Relaxed structures: Pd(001) on HfO2(110) (polar orthorhombic hafnia structure)

The metal film is strained to fit the substrate, and the learned potential PET-MAD placed it. DFT then relaxed the substrate's upper half and the film's two nearest planes, with the rest of the film rigid.

The strained film alone (64 Pd atoms), relaxed in r2SCAN+rVV10:
64
Lattice="-7.2482 0 0 0 -15.1346 0 0 0 28.7814" pbc="T T F"
Pd -3.729 -14.645 17.01
Pd -0.097 -13.886 17.007
Pd -5.155 -12.363 17.015
Pd -2.298 -12.369 17.019
Pd -0.105 -10.847 17.004
Pd -3.728 -10.091 17.011
Pd -5.933 -8.576 17.009
Pd -1.524 -8.57 17.01
Pd -3.732 -7.072 17.004
Pd -0.099 -6.295 16.997
Pd -5.142 -4.791 17.003
Pd -2.312 -4.802 17.006
Pd -0.109 -3.302 16.996
Pd -3.722 -2.519 17.001
Pd -5.931 -1.028 17.007
Pd -1.523 -1.017 17.006
Pd -5.529 -14.258 19.091
Pd -1.925 -14.256 19.09
Pd -5.549 -10.468 19.091
Pd -1.906 -10.473 19.089
Pd -5.53 -6.687 19.088
Pd -1.923 -6.686 19.088
Pd -5.548 -2.905 19.087
Pd -1.906 -2.906 19.087
Pd -3.728 -12.354 19.245
Pd -0.103 -12.372 19.205
Pd -3.726 -8.588 19.208
Pd -0.104 -8.57 19.243
Pd -3.727 -4.787 19.243
Pd -0.103 -4.804 19.213
Pd -3.727 -1.023 19.216
Pd -0.104 -1.004 19.242
Pd -3.727 -14.255 21.246
Pd -0.103 -14.255 21.246
Pd -5.539 -12.363 21.246
Pd -1.915 -12.363 21.246
Pd -3.727 -10.471 21.246
Pd -0.103 -10.471 21.246
Pd -5.539 -8.579 21.246
Pd -1.915 -8.579 21.246
Pd -3.727 -6.687 21.246
Pd -0.103 -6.687 21.246
Pd -5.539 -4.796 21.246
Pd -1.915 -4.796 21.246
Pd -3.727 -2.904 21.246
Pd -0.103 -2.904 21.246
Pd -5.539 -1.012 21.246
Pd -1.915 -1.012 21.246
Pd -5.539 -14.255 23.192
Pd -1.915 -14.255 23.192
Pd -3.727 -12.363 23.192
Pd -0.103 -12.363 23.192
Pd -5.539 -10.471 23.192
Pd -1.915 -10.471 23.192
Pd -3.727 -8.579 23.192
Pd -0.103 -8.579 23.192
Pd -5.539 -6.687 23.192
Pd -1.915 -6.687 23.192
Pd -3.727 -4.796 23.192
Pd -0.103 -4.796 23.192
Pd -5.539 -2.904 23.192
Pd -1.915 -2.904 23.192
Pd -3.727 -1.012 23.192
Pd -0.103 -1.012 23.192

The substrate's slab alone (36 Hf and 72 O atoms), relaxed in r2SCAN+rVV10:
108
Lattice="-7.2482 0 0 0 -15.1346 0 0 0 28.7814" pbc="T T F"
O -2.454 -13.933 5.5
O -6.848 -11.739 5.515
O -2.454 -8.888 5.5
O -6.848 -6.695 5.515
O -2.454 -3.844 5.5
O -6.848 -1.65 5.515
O -2.361 -11.321 5.671
O -2.361 -6.276 5.671
O -2.361 -1.231 5.671
Hf -4.039 -15.128 5.947
Hf -4.039 -10.083 5.947
Hf -4.039 -5.038 5.947
O -5.944 -14.308 6.04
Hf -0.706 -10.163 5.973
O -5.944 -9.263 6.04
Hf -0.706 -5.118 5.973
O -5.944 -4.218 6.04
Hf -0.706 -0.073 5.973
O -4.441 -11.901 6.796
O -4.441 -6.856 6.796
O -4.441 -1.812 6.796
Hf -6.286 -12.593 7.247
Hf -2.484 -12.626 7.228
Hf -2.484 -7.581 7.228
Hf -6.286 -7.548 7.247
Hf -6.286 -2.503 7.247
Hf -2.484 -2.536 7.228
O -0.796 -13.868 7.596
O -0.796 -8.823 7.596
O -0.796 -3.778 7.596
O -3.631 -14.417 7.706
O -0.757 -11.325 7.702
O -3.631 -9.372 7.706
O -0.757 -6.28 7.702
O -3.631 -4.327 7.706
O -0.757 -1.235 7.702
O -5.897 -13.879 9.059
O -3.083 -11.918 9.101
O -5.897 -8.835 9.059
O -3.083 -6.873 9.101
O -5.897 -3.79 9.059
O -3.083 -1.828 9.101
O -5.811 -11.348 9.154
O -5.811 -6.303 9.154
O -5.811 -1.258 9.154
Hf -0.362 -15.119 9.394
Hf -0.362 -10.074 9.394
Hf -0.362 -5.029 9.394
Hf -4.152 -10.111 9.566
Hf -4.152 -5.067 9.566
Hf -4.152 -0.022 9.566
O -2.184 -14.442 9.977
O -2.184 -9.397 9.977
O -2.184 -4.352 9.977
O -0.677 -11.919 10.413
O -0.677 -6.874 10.413
O -0.677 -1.83 10.413
Hf -5.964 -12.634 10.815
Hf -5.964 -7.589 10.815
Hf -5.964 -2.544 10.815
Hf -2.507 -12.595 10.987
Hf -2.507 -7.55 10.987
Hf -2.507 -2.505 10.987
O -4.307 -13.87 11.227
O -4.307 -8.825 11.227
O -4.307 -3.78 11.227
O -7.035 -14.44 11.28
O -4.221 -11.357 11.321
O -7.035 -9.395 11.28
O -4.221 -6.312 11.321
O -7.035 -4.35 11.28
O -4.221 -1.267 11.321
O -2.113 -13.845 12.678
O -6.484 -11.892 12.676
O -2.113 -8.8 12.678
O -6.484 -6.848 12.676
O -2.113 -3.756 12.678
O -6.484 -1.803 12.676
O -2.074 -11.343 12.784
O -2.074 -6.298 12.784
O -2.074 -1.254 12.784
Hf -3.831 -15.113 13.134
Hf -3.831 -10.068 13.134
Hf -3.831 -5.023 13.134
Hf -0.384 -10.102 13.153
Hf -0.384 -5.057 13.153
Hf -0.384 -0.012 13.153
O -5.676 -14.422 13.584
O -5.676 -9.377 13.584
O -5.676 -4.332 13.584
O -4.173 -11.783 14.342
O -4.173 -6.738 14.342
O -4.173 -1.693 14.342
Hf -2.164 -12.684 14.407
Hf -6.078 -12.604 14.434
Hf -6.078 -7.559 14.434
Hf -2.164 -7.639 14.407
Hf -2.164 -2.594 14.407
Hf -6.078 -2.514 14.434
O -0.508 -13.842 14.709
O -0.508 -8.797 14.709
O -0.508 -3.752 14.709
O -3.27 -14.26 14.865
O -0.415 -11.409 14.882
O -3.27 -9.215 14.865
O -0.415 -6.364 14.882
O -3.27 -4.17 14.865
O -0.415 -1.319 14.882

The strained film alone (64 Pd atoms), relaxed in r2SCAN+rVV10:
64
Lattice="-7.2482 0 0 0 -15.1346 0 0 0 28.7814" pbc="T T F"
Pd -7.101 -14.01 16.856
Pd -3.477 -14.01 16.856
Pd -5.289 -12.118 16.856
Pd -1.665 -12.118 16.856
Pd -7.101 -10.226 16.856
Pd -3.477 -10.226 16.856
Pd -5.289 -8.334 16.856
Pd -1.665 -8.334 16.856
Pd -7.101 -6.442 16.856
Pd -3.477 -6.442 16.856
Pd -5.289 -4.551 16.856
Pd -1.665 -4.551 16.856
Pd -7.101 -2.659 16.856
Pd -3.477 -2.659 16.856
Pd -5.289 -0.767 16.856
Pd -1.665 -0.767 16.856
Pd -5.289 -14.009 18.93
Pd -1.665 -14.009 18.93
Pd -7.101 -12.117 18.93
Pd -3.477 -12.117 18.93
Pd -5.289 -10.226 18.93
Pd -1.665 -10.226 18.93
Pd -7.101 -8.334 18.93
Pd -3.477 -8.334 18.93
Pd -5.289 -6.442 18.93
Pd -1.665 -6.442 18.93
Pd -7.101 -4.55 18.93
Pd -3.477 -4.55 18.93
Pd -5.289 -2.658 18.93
Pd -1.665 -2.658 18.93
Pd -7.101 -0.767 18.93
Pd -3.477 -0.767 18.93
Pd -7.101 -14.009 21.032
Pd -3.477 -14.009 21.032
Pd -5.289 -12.118 21.032
Pd -1.665 -12.118 21.032
Pd -7.101 -10.226 21.032
Pd -3.477 -10.226 21.032
Pd -5.289 -8.334 21.032
Pd -1.665 -8.334 21.032
Pd -7.101 -6.442 21.032
Pd -3.477 -6.442 21.032
Pd -5.289 -4.55 21.032
Pd -1.665 -4.55 21.032
Pd -7.101 -2.659 21.032
Pd -3.477 -2.659 21.032
Pd -5.289 -0.767 21.032
Pd -1.665 -0.767 21.032
Pd -5.289 -14.009 22.978
Pd -1.665 -14.009 22.978
Pd -7.101 -12.118 22.978
Pd -3.477 -12.118 22.978
Pd -5.289 -10.226 22.978
Pd -1.665 -10.226 22.978
Pd -7.101 -8.334 22.978
Pd -3.477 -8.334 22.978
Pd -5.289 -6.442 22.978
Pd -1.665 -6.442 22.978
Pd -7.101 -4.55 22.978
Pd -3.477 -4.55 22.978
Pd -5.289 -2.659 22.978
Pd -1.665 -2.659 22.978
Pd -7.101 -0.767 22.978
Pd -3.477 -0.767 22.978
